Relaxed structures from a DFT study of interstitial Cr inside the layer in free-standing monolayer 2H-WSe2

They can include metastable forms and reference structures, such as a clean host or a free molecule. Learned potentials proposed many of the starting structures, and made any amorphous part.

A slab (CrSe72W36, charge -2, net moment 2 μB), relaxed in HSE06:
109
Lattice="19.7233 0 0 -9.8616 17.0809 0 0 0 19" pbc="T T F"
Se 1.651 4.995 7.749
Se -4.738 16.017 7.736
Se 4.78 16.057 7.75
Se 6.552 1.888 7.846
Se 9.852 1.9 7.836
Se 13.143 1.891 7.845
Se -0.022 2.167 7.837
Se 4.909 4.74 7.848
Se 8.208 4.74 7.846
Se 11.506 4.74 7.844
Se 14.802 4.753 7.847
Se -1.663 4.942 7.763
Se 6.574 7.59 7.838
Se 9.859 7.585 7.839
Se 13.143 7.589 7.838
Se -3.308 7.656 7.832
Se -0.011 7.701 7.833
Se 3.308 7.672 7.833
Se -4.924 10.438 7.828
Se 8.211 10.428 7.844
Se 11.513 10.426 7.843
Se -1.634 10.464 7.824
Se 1.642 10.469 7.827
Se 4.931 10.455 7.829
Se -6.518 13.247 7.832
Se -3.232 13.236 7.826
Se 0.006 13.281 7.825
Se 3.253 13.264 7.834
Se 6.536 13.271 7.836
Se 9.854 13.252 7.835
Se -1.6 16.115 7.834
Se 1.612 16.121 7.833
Se 3.188 1.826 7.918
Se 16.45 1.855 7.92
Se -8.111 16.026 7.852
Se 8.117 16.074 7.861
W 9.863 0 9.5
Cr 18.57 0.636 9.5
W 1.322 0.762 9.5
W 4.906 2.832 9.5
W 8.204 2.835 9.5
W 11.491 2.84 9.5
W 14.786 2.844 9.5
W -1.696 3.185 9.5
W 1.619 3.281 9.5
W 6.558 5.692 9.5
W 9.858 5.69 9.5
W 13.15 5.698 9.5
W -3.278 5.784 9.5
W -0.01 5.833 9.5
W 3.29 5.791 9.5
W 8.215 8.528 9.5
W 11.503 8.53 9.5
W -4.946 8.565 9.5
W -1.661 8.604 9.5
W 1.648 8.604 9.5
W 4.946 8.576 9.5
W -6.543 11.37 9.5
W -3.269 11.368 9.5
W 0.003 11.403 9.5
W 3.278 11.382 9.5
W 6.551 11.385 9.5
W 9.863 11.37 9.5
W 8.2 14.137 9.5
W 11.535 14.107 9.5
W -4.83 14.191 9.5
W -1.617 14.211 9.5
W 1.62 14.223 9.5
W 4.86 14.227 9.5
W -6.245 16.784 9.5
W 6.294 16.897 9.5
W -3.237 17.042 9.5
W 3.243 17.037 9.5
Se 3.188 1.826 11.082
Se 16.45 1.855 11.081
Se -8.111 16.025 11.148
Se 8.117 16.074 11.14
Se 6.552 1.888 11.154
Se 9.852 1.9 11.164
Se 13.143 1.891 11.155
Se -0.022 2.167 11.163
Se 4.909 4.74 11.152
Se 8.208 4.74 11.154
Se 11.506 4.74 11.156
Se 14.802 4.753 11.153
Se -1.663 4.942 11.237
Se 6.574 7.59 11.161
Se 9.859 7.585 11.161
Se 13.143 7.589 11.162
Se -3.308 7.656 11.168
Se -0.011 7.701 11.167
Se 3.308 7.672 11.166
Se -4.924 10.438 11.172
Se 8.211 10.428 11.156
Se 11.513 10.426 11.157
Se -1.634 10.464 11.176
Se 1.642 10.469 11.173
Se 4.931 10.455 11.171
Se -6.518 13.247 11.168
Se -3.232 13.236 11.173
Se 0.006 13.281 11.175
Se 3.253 13.264 11.166
Se 6.536 13.271 11.164
Se 9.854 13.252 11.165
Se -1.6 16.115 11.165
Se 1.612 16.12 11.167
Se 1.651 4.995 11.251
Se -4.738 16.017 11.264
Se 4.78 16.057 11.25

A slab (CrSe72W36, charge -1, net moment 1 μB), relaxed in HSE06:
109
Lattice="19.7233 0 0 -9.8616 17.0809 0 0 0 19" pbc="T T F"
Se 1.651 4.992 7.747
Se -4.735 16.012 7.735
Se 6.555 1.883 7.846
Se 9.853 1.897 7.835
Se 13.141 1.892 7.842
Se -0.007 2.158 7.825
Se 4.912 4.737 7.847
Se 8.207 4.737 7.844
Se 11.499 4.739 7.843
Se 14.79 4.746 7.841
Se -1.665 4.927 7.774
Se -3.312 7.643 7.835
Se 6.575 7.587 7.838
Se 9.857 7.581 7.837
Se 13.139 7.586 7.837
Se -0.01 7.695 7.83
Se 3.31 7.666 7.835
Se -4.927 10.432 7.828
Se 8.211 10.424 7.842
Se 11.509 10.421 7.843
Se -1.635 10.454 7.826
Se 1.642 10.463 7.828
Se 4.932 10.451 7.828
Se -6.525 13.245 7.838
Se -3.232 13.229 7.827
Se 9.857 13.246 7.828
Se 0.008 13.276 7.826
Se 3.254 13.256 7.831
Se 6.541 13.268 7.843
Se -8.107 16.029 7.846
Se -1.598 16.11 7.835
Se 1.613 16.118 7.834
Se 4.776 16.056 7.753
Se 8.107 16.076 7.849
Se 3.192 1.826 7.919
Se 16.462 1.849 7.921
Cr 18.578 0.621 9.498
W 1.332 0.761 9.499
W 4.911 2.831 9.5
W 8.206 2.832 9.5
W 11.493 2.838 9.5
W 14.776 2.848 9.5
W -1.666 3.159 9.5
W 1.62 3.281 9.5
W 6.559 5.689 9.5
W 9.854 5.688 9.5
W 13.147 5.693 9.5
W -3.303 5.76 9.5
W -0.005 5.829 9.5
W 3.293 5.783 9.5
W 8.216 8.525 9.5
W 11.499 8.524 9.5
W -1.658 8.59 9.5
W 1.647 8.595 9.5
W 4.948 8.573 9.5
W 14.774 8.557 9.5
W -6.548 11.363 9.5
W -3.271 11.36 9.5
W 0.003 11.396 9.5
W 3.28 11.378 9.5
W 6.554 11.378 9.5
W 9.86 11.368 9.5
W 8.217 14.145 9.5
W 11.517 14.11 9.5
W -4.829 14.187 9.5
W -1.616 14.206 9.5
W 1.627 14.217 9.5
W 4.857 14.221 9.5
W -6.242 16.78 9.5
W 6.302 16.873 9.5
W -3.236 17.039 9.5
W 0.003 17.078 9.5
W 3.241 17.053 9.5
Se 3.192 1.825 11.081
Se 16.462 1.849 11.078
Se 8.109 16.076 11.149
Se 6.555 1.883 11.155
Se 9.853 1.897 11.165
Se 13.141 1.893 11.159
Se -0.008 2.157 11.173
Se 4.912 4.737 11.153
Se 8.207 4.737 11.156
Se 11.5 4.739 11.157
Se 14.79 4.746 11.159
Se -1.665 4.926 11.226
Se -3.312 7.643 11.165
Se 6.575 7.587 11.163
Se 9.857 7.581 11.164
Se 13.139 7.586 11.164
Se -0.01 7.695 11.171
Se 3.31 7.666 11.166
Se -4.927 10.432 11.172
Se 8.211 10.424 11.158
Se 11.509 10.421 11.158
Se -1.636 10.454 11.174
Se 1.642 10.463 11.173
Se 4.932 10.451 11.173
Se -6.525 13.245 11.162
Se -3.232 13.229 11.174
Se 9.857 13.247 11.172
Se 0.008 13.276 11.175
Se 3.254 13.256 11.17
Se 6.541 13.268 11.157
Se -8.108 16.029 11.153
Se -1.599 16.11 11.166
Se 1.613 16.118 11.167
Se 4.777 16.056 11.247
Se 1.651 4.991 11.252
Se -4.736 16.012 11.265

A slab (CrSe72W36, charge -2, net moment 4 μB), relaxed in HSE06:
109
Lattice="19.7233 0 0 -9.8616 17.0809 0 0 0 19" pbc="T T F"
Se 0.013 2.161 7.718
Se 6.347 13.142 7.715
Se 9.857 13.139 7.739
Se -6.358 13.163 7.729
Se -8.093 16.208 7.742
Se 8.088 16.206 7.73
Se 6.589 1.904 7.911
Se 9.865 1.899 7.922
Se 13.145 1.901 7.906
Se 3.31 1.96 7.876
Se 16.429 1.963 7.871
Se 8.223 4.743 7.921
Se 11.506 4.742 7.922
Se -1.658 4.83 7.9
Se 1.664 4.83 7.901
Se 4.942 4.764 7.911
Se 14.788 4.766 7.909
Se -3.275 7.603 7.909
Se -0.001 7.618 7.914
Se 3.273 7.598 7.911
Se 6.563 7.572 7.911
Se 9.864 7.579 7.91
Se 13.163 7.577 7.909
Se -4.87 10.386 7.896
Se -1.624 10.427 7.913
Se 1.619 10.425 7.914
Se 4.865 10.377 7.903
Se 8.173 10.389 7.875
Se 11.549 10.397 7.874
Se -3.212 13.26 7.896
Se -0.005 13.269 7.91
Se 3.204 13.255 7.902
Se -4.871 16.118 7.875
Se -1.623 16.128 7.91
Se 1.622 16.126 7.91
Se 4.869 16.106 7.871
Cr 9.843 15.19 8.935
W 0.006 0.427 9.435
W -7.873 14.034 9.438
W 7.844 14.011 9.434
W 3.344 0.034 9.492
W 16.374 0.035 9.485
W -1.598 2.925 9.529
W 1.628 2.923 9.53
W 9.859 11.323 9.49
W -6.497 11.377 9.527
W 6.497 11.366 9.531
W -4.881 14.179 9.527
W 4.885 14.157 9.53
W 9.862 -0.001 9.579
W 8.221 2.848 9.58
W 11.513 2.842 9.578
W 4.941 2.868 9.561
W 14.791 2.867 9.555
W -3.299 5.728 9.575
W 0 5.738 9.572
W 3.304 5.724 9.578
W 6.579 5.691 9.581
W 9.863 5.693 9.579
W 13.151 5.695 9.579
W -4.912 8.521 9.575
W -1.641 8.545 9.585
W 1.637 8.543 9.586
W 4.912 8.508 9.578
W 8.204 8.522 9.56
W 11.522 8.53 9.559
W -3.255 11.368 9.57
W -0.004 11.382 9.585
W 3.247 11.364 9.572
W -1.618 14.229 9.576
W 1.605 14.228 9.576
W -3.268 17.073 9.56
W 3.268 17.073 9.556
Se 9.852 13.325 10.965
Se -8.255 16.118 10.967
Se 8.249 16.111 10.957
Se 3.276 1.896 11.183
Se 6.568 1.891 11.225
Se 9.867 1.898 11.239
Se 13.168 1.888 11.222
Se 16.462 1.898 11.177
Se 4.935 4.744 11.24
Se 8.224 4.743 11.242
Se 11.508 4.742 11.238
Se 14.795 4.744 11.234
Se -1.651 4.781 11.222
Se 1.655 4.781 11.224
Se 6.577 7.588 11.239
Se 9.865 7.604 11.224
Se 13.15 7.593 11.236
Se -4.909 10.418 11.223
Se 4.904 10.409 11.224
Se 8.212 10.45 11.182
Se 11.511 10.458 11.182
Se -3.259 13.277 11.223
Se 3.25 13.274 11.222
Se -4.943 16.12 11.184
Se -1.643 16.132 11.237
Se 1.645 16.132 11.235
Se 4.942 16.111 11.177
Se 0.01 2.042 11.282
Se -3.283 7.599 11.252
Se -0.002 7.603 11.252
Se 3.28 7.594 11.254
Se -1.639 10.435 11.251
Se 1.631 10.433 11.252
Se -6.461 13.222 11.273
Se 6.45 13.204 11.285
Se -0.006 13.278 11.252

A slab (CrSe72W36, charge +2), relaxed in rev-vdW-DF2:
109
Lattice="19.8263 0 0 -9.9132 17.1701 0 0 0 19" pbc="T T F"
Se 0 2.097 7.69
Se -6.445 13.26 7.69
Se 6.445 13.26 7.69
Se 3.309 1.926 7.818
Se 6.616 1.912 7.821
Se 9.913 1.912 7.814
Se 13.211 1.912 7.821
Se 16.518 1.926 7.818
Se -1.671 4.817 7.817
Se 1.671 4.817 7.817
Se 4.967 4.775 7.813
Se 8.265 4.767 7.814
Se 11.561 4.767 7.814
Se 14.86 4.774 7.813
Se -3.3 7.634 7.809
Se 0 7.642 7.813
Se 3.3 7.634 7.809
Se 6.609 7.62 7.813
Se 9.913 7.623 7.821
Se 13.217 7.62 7.813
Se -4.925 10.453 7.817
Se -1.643 10.487 7.813
Se 1.643 10.487 7.813
Se 4.925 10.453 7.817
Se 8.248 10.48 7.818
Se 11.579 10.48 7.818
Se -3.254 13.347 7.817
Se 0 13.349 7.809
Se 3.254 13.347 7.817
Se -4.939 16.211 7.818
Se -1.643 16.222 7.813
Se 1.643 16.222 7.813
Se 4.939 16.211 7.818
Se 9.913 13.37 7.881
Se -8.275 16.208 7.881
Se 8.275 16.209 7.881
W 3.347 0.025 9.5
W 9.913 0.008 9.5
W 16.479 0.025 9.5
W 0 0.44 9.5
W -1.647 2.909 9.5
W 1.647 2.909 9.5
W 4.959 2.873 9.5
W 8.267 2.865 9.5
W 11.559 2.865 9.5
W 14.867 2.872 9.5
W 0 5.746 9.5
W 3.323 5.743 9.5
W 6.616 5.719 9.5
W 9.913 5.716 9.5
W 13.21 5.719 9.5
W 16.504 5.743 9.5
W -1.651 8.586 9.5
W 1.652 8.586 9.501
W 4.948 8.56 9.5
W 8.253 8.577 9.5
W 11.573 8.577 9.5
W 14.878 8.559 9.5
W -6.565 11.428 9.5
W -3.285 11.436 9.5
W 0 11.446 9.5
W 3.285 11.436 9.5
W 6.566 11.428 9.5
W 9.913 11.397 9.5
W -7.881 14.087 9.5
W 7.881 14.088 9.5
W -4.919 14.281 9.5
W -1.626 14.314 9.5
W 1.626 14.314 9.5
W 4.919 14.28 9.5
Cr 9.913 15.262 9.5
W -3.294 17.167 9.5
W 3.294 17.167 9.5
Se 9.913 13.37 11.119
Se -8.275 16.208 11.119
Se 8.275 16.208 11.119
Se 3.309 1.926 11.182
Se 6.616 1.912 11.18
Se 9.913 1.912 11.187
Se 13.211 1.912 11.18
Se 16.518 1.925 11.182
Se -1.671 4.817 11.184
Se 1.671 4.817 11.184
Se 4.967 4.774 11.187
Se 8.265 4.767 11.187
Se 11.562 4.767 11.187
Se 14.86 4.774 11.187
Se -3.3 7.634 11.192
Se 0 7.642 11.188
Se 3.3 7.634 11.192
Se 6.609 7.62 11.187
Se 9.913 7.623 11.18
Se 13.217 7.62 11.187
Se -4.925 10.453 11.184
Se -1.643 10.488 11.188
Se 1.643 10.488 11.188
Se 4.925 10.453 11.184
Se 8.248 10.48 11.182
Se 11.579 10.48 11.182
Se -3.254 13.347 11.183
Se 0 13.349 11.192
Se 3.254 13.347 11.184
Se -4.939 16.211 11.182
Se -1.643 16.222 11.187
Se 1.643 16.222 11.187
Se 4.939 16.211 11.182
Se 0 2.097 11.31
Se -6.445 13.26 11.31
Se 6.445 13.26 11.31

A slab (CrSe162W81, charge +2), relaxed in r2SCAN+rVV10:
244
Lattice="29.6926 0 0 -14.8463 25.7145 0 0 0 19" pbc="T T F"
Se 0 2.101 7.713
Se -11.378 21.807 7.712
Se 11.377 21.807 7.713
Se 3.309 1.929 7.838
Se 6.613 1.914 7.84
Se 9.909 1.911 7.833
Se 13.201 1.91 7.833
Se 16.492 1.91 7.833
Se 19.784 1.911 7.833
Se 23.079 1.913 7.84
Se 26.384 1.929 7.838
Se -1.672 4.825 7.838
Se 1.672 4.825 7.839
Se 4.964 4.78 7.832
Se 8.259 4.769 7.833
Se 11.553 4.765 7.833
Se 14.846 4.765 7.833
Se 18.14 4.765 7.833
Se 21.434 4.769 7.833
Se 24.728 4.78 7.832
Se -3.31 7.649 7.831
Se 0 7.649 7.832
Se 3.31 7.649 7.831
Se 6.608 7.627 7.834
Se 9.904 7.62 7.833
Se 13.199 7.618 7.833
Se 16.494 7.618 7.833
Se 19.789 7.62 7.833
Se 23.085 7.627 7.834
Se -4.953 10.484 7.832
Se -1.651 10.49 7.833
Se 1.651 10.49 7.833
Se 4.953 10.484 7.832
Se 8.252 10.474 7.833
Se 11.549 10.47 7.833
Se 14.846 10.47 7.833
Se 18.143 10.47 7.833
Se 21.441 10.474 7.833
Se -6.594 13.326 7.832
Se -3.297 13.335 7.833
Se 0 13.338 7.833
Se 3.297 13.335 7.833
Se 6.594 13.326 7.832
Se 9.895 13.322 7.834
Se 13.197 13.321 7.833
Se 16.496 13.321 7.833
Se 19.797 13.322 7.834
Se -8.228 16.167 7.831
Se -4.938 16.182 7.833
Se -1.646 16.189 7.833
Se 1.646 16.189 7.833
Se 4.938 16.182 7.833
Se 8.228 16.167 7.831
Se 11.539 16.168 7.832
Se 14.846 16.174 7.84
Se 18.153 16.168 7.832
Se -9.854 18.997 7.839
Se -6.572 19.033 7.832
Se -3.286 19.042 7.833
Se 0 19.046 7.833
Se 3.286 19.042 7.833
Se 6.572 19.033 7.832
Se 9.854 18.997 7.838
Se 13.18 19.028 7.839
Se 16.512 19.028 7.838
Se -8.182 21.893 7.838
Se -4.918 21.9 7.831
Se -1.641 21.905 7.832
Se 1.641 21.905 7.832
Se 4.918 21.9 7.831
Se 8.182 21.893 7.838
Se -9.871 24.758 7.838
Se -6.575 24.767 7.832
Se -3.288 24.766 7.834
Se 0 24.766 7.833
Se 3.288 24.766 7.834
Se 6.575 24.767 7.832
Se 9.871 24.758 7.838
Se 14.846 21.917 7.896
Se -13.208 24.755 7.896
Se 13.208 24.756 7.896
W 3.346 0.026 9.5
W 6.62 -0.002 9.5
W 9.911 0.007 9.5
W 13.202 0.006 9.5
W 16.491 0.006 9.5
W 19.782 0.007 9.5
W 23.073 -0.002 9.5
W 26.347 0.027 9.5
W 0 0.437 9.5
W -1.645 2.911 9.5
W 1.645 2.911 9.5
W 4.958 2.876 9.5
W 8.263 2.866 9.5
W 11.554 2.862 9.5
W 14.846 2.862 9.5
W 18.139 2.862 9.5
W 21.43 2.866 9.5
W 24.735 2.876 9.5
W 6.611 5.722 9.5
W 9.905 5.718 9.5
W 13.2 5.716 9.5
W 16.493 5.716 9.5
W 19.787 5.718 9.5
W 23.082 5.722 9.5
W 0 5.754 9.5
W 3.326 5.752 9.5
W 26.367 5.752 9.5
W -4.959 8.585 9.5
W -1.654 8.59 9.5
W 1.654 8.59 9.501
W 4.959 8.584 9.5
W 8.256 8.573 9.5
W 11.551 8.569 9.5
W 14.846 8.568 9.5
W 18.141 8.569 9.5
W 21.437 8.573 9.5
W -3.302 11.434 9.5
W 0 11.437 9.5
W 3.303 11.434 9.5
W 6.602 11.426 9.5
W 9.9 11.421 9.5
W 13.198 11.421 9.5
W 16.495 11.42 9.5
W 19.792 11.421 9.5
W 23.09 11.426 9.5
W -8.242 14.271 9.5
W -4.946 14.28 9.5
W -1.649 14.286 9.5
W 1.649 14.286 9.5
W 4.946 14.28 9.5
W 8.242 14.271 9.5
W 11.547 14.271 9.5
W 14.846 14.269 9.5
W 18.146 14.271 9.5
W -6.585 17.13 9.5
W -3.292 17.139 9.5
W 0 17.142 9.5
W 3.292 17.139 9.5
W 6.585 17.13 9.5
W 9.878 17.101 9.501
W 13.184 17.126 9.5
W 16.508 17.126 9.5
W 19.815 17.101 9.5
W 14.847 19.946 9.5
W -11.498 19.977 9.5
W -8.213 19.981 9.5
W -4.931 19.995 9.5
W -1.643 20.001 9.5
W 1.643 20 9.5
W 4.931 19.995 9.5
W 8.213 19.98 9.501
W 11.497 19.978 9.5
W -12.818 22.638 9.5
W 12.818 22.639 9.5
W -9.853 22.826 9.5
W 9.852 22.826 9.5
W -6.552 22.861 9.5
W -3.283 22.859 9.5
W 0 22.862 9.5
W 3.283 22.859 9.5
W 6.552 22.861 9.501
Cr 14.847 23.809 9.5
Se 14.846 21.917 11.104
Se -13.208 24.755 11.104
Se 13.208 24.756 11.104
Se 3.309 1.928 11.162
Se 6.613 1.914 11.161
Se 9.909 1.911 11.168
Se 13.201 1.91 11.168
Se 16.492 1.91 11.168
Se 19.784 1.911 11.168
Se 23.079 1.913 11.161
Se 26.384 1.929 11.162
Se -1.672 4.825 11.162
Se 1.672 4.825 11.162
Se 4.964 4.78 11.169
Se 8.259 4.769 11.168
Se 11.553 4.765 11.167
Se 14.846 4.765 11.168
Se 18.14 4.765 11.167
Se 21.434 4.769 11.168
Se 24.728 4.78 11.169
Se -3.31 7.649 11.169
Se 0 7.649 11.169
Se 3.31 7.649 11.17
Se 6.608 7.627 11.167
Se 9.904 7.62 11.168
Se 13.199 7.618 11.168
Se 16.494 7.618 11.168
Se 19.789 7.62 11.168
Se 23.085 7.627 11.167
Se -4.953 10.484 11.168
Se -1.651 10.49 11.168
Se 1.651 10.49 11.168
Se 4.953 10.484 11.168
Se 8.252 10.474 11.168
Se 11.549 10.47 11.168
Se 14.846 10.47 11.167
Se 18.143 10.47 11.168
Se 21.441 10.474 11.168
Se -6.594 13.326 11.168
Se -3.297 13.335 11.168
Se 0 13.338 11.168
Se 3.297 13.335 11.168
Se 6.594 13.326 11.168
Se 9.895 13.322 11.167
Se 13.197 13.321 11.168
Se 16.496 13.321 11.168
Se 19.797 13.322 11.167
Se -8.228 16.167 11.17
Se -4.938 16.182 11.168
Se -1.646 16.189 11.168
Se 1.646 16.189 11.168
Se 4.938 16.182 11.168
Se 8.228 16.167 11.17
Se 11.539 16.168 11.169
Se 14.847 16.174 11.161
Se 18.153 16.168 11.169
Se -9.854 18.997 11.162
Se -6.572 19.033 11.169
Se -3.286 19.042 11.168
Se 0 19.046 11.168
Se 3.286 19.042 11.168
Se 6.572 19.033 11.169
Se 9.854 18.997 11.162
Se 13.18 19.028 11.162
Se 16.512 19.028 11.162
Se -8.182 21.893 11.162
Se -4.918 21.9 11.17
Se -1.641 21.905 11.168
Se 1.641 21.905 11.168
Se 4.918 21.9 11.17
Se 8.182 21.893 11.162
Se -9.871 24.758 11.162
Se -6.575 24.767 11.169
Se -3.288 24.766 11.167
Se 0 24.766 11.168
Se 3.288 24.766 11.167
Se 6.575 24.767 11.169
Se 9.872 24.758 11.162
Se 0 2.1 11.287
Se -11.378 21.807 11.288
Se 11.377 21.807 11.287

A slab (CrSe72W36, charge +1, net moment 1 μB), relaxed in rev-vdW-DF2:
109
Lattice="19.8263 0 0 -9.9132 17.1701 0 0 0 19" pbc="T T F"
Se 0 2.093 7.703
Se 6.418 13.244 7.687
Se -6.448 13.261 7.703
Se 3.312 1.93 7.828
Se 6.616 1.911 7.829
Se 9.914 1.911 7.82
Se 13.214 1.91 7.824
Se 16.521 1.925 7.819
Se -1.669 4.816 7.823
Se 1.67 4.816 7.823
Se 4.966 4.776 7.82
Se 8.265 4.767 7.82
Se 11.563 4.768 7.818
Se 14.862 4.774 7.818
Se -3.299 7.633 7.815
Se -0.003 7.639 7.819
Se 3.295 7.63 7.814
Se 6.607 7.619 7.816
Se 9.914 7.626 7.823
Se 13.219 7.621 7.817
Se 4.911 10.443 7.813
Se -4.924 10.453 7.823
Se -1.646 10.485 7.819
Se 1.634 10.482 7.816
Se 8.244 10.48 7.815
Se 11.581 10.483 7.818
Se -3.254 13.345 7.823
Se -0.006 13.346 7.814
Se 3.239 13.339 7.813
Se -4.932 16.21 7.827
Se -1.642 16.22 7.82
Se 1.642 16.22 7.816
Se 4.938 16.207 7.816
Se 9.879 13.37 7.869
Se -8.257 16.217 7.895
Se 8.257 16.177 7.868
W 3.362 0.031 9.512
W 9.916 0.006 9.505
W 16.485 0.022 9.493
W 0.023 0.434 9.51
W -1.647 2.912 9.506
W 1.651 2.916 9.508
W 4.962 2.877 9.508
W 8.268 2.865 9.506
W 11.563 2.864 9.503
W 14.871 2.871 9.502
W 0.001 5.745 9.507
W 3.321 5.743 9.507
W 6.616 5.721 9.505
W 9.914 5.719 9.503
W 13.212 5.72 9.504
W 16.505 5.743 9.505
W -1.652 8.584 9.507
W 1.648 8.583 9.506
W 4.943 8.557 9.502
W 8.25 8.579 9.499
W 11.575 8.58 9.501
W 14.879 8.56 9.505
W -6.562 11.425 9.505
W -3.284 11.435 9.507
W -0.003 11.443 9.505
W 3.277 11.43 9.5
W 6.547 11.417 9.491
W 9.915 11.403 9.492
W -7.872 14.11 9.511
W 7.878 14.086 9.474
W -4.909 14.279 9.508
W -1.626 14.311 9.506
W 1.621 14.31 9.502
W 4.901 14.269 9.492
Cr 9.917 15.263 9.487
W -3.288 17.166 9.508
W 3.294 17.163 9.5
Se 9.891 13.375 11.113
Se -8.256 16.217 11.113
Se 8.269 16.185 11.113
Se 3.313 1.932 11.192
Se 6.618 1.912 11.185
Se 9.917 1.912 11.189
Se 13.215 1.907 11.179
Se 16.52 1.917 11.18
Se -1.671 4.816 11.189
Se 1.671 4.818 11.192
Se 4.968 4.778 11.193
Se 8.267 4.77 11.189
Se 11.563 4.768 11.188
Se 14.861 4.772 11.189
Se -3.301 7.632 11.196
Se -0.002 7.64 11.194
Se 3.298 7.633 11.196
Se 6.609 7.624 11.188
Se 9.912 7.629 11.179
Se 13.216 7.621 11.189
Se 4.919 10.45 11.183
Se -4.925 10.452 11.188
Se -1.644 10.485 11.193
Se 1.64 10.485 11.191
Se 8.244 10.488 11.173
Se 11.573 10.485 11.179
Se -3.252 13.345 11.191
Se -0.001 13.347 11.196
Se 3.249 13.342 11.183
Se -4.93 16.211 11.192
Se -1.639 16.221 11.192
Se 1.647 16.219 11.188
Se 4.945 16.203 11.174
Se -0.004 2.098 11.313
Se -6.444 13.255 11.313
Se 6.438 13.255 11.286
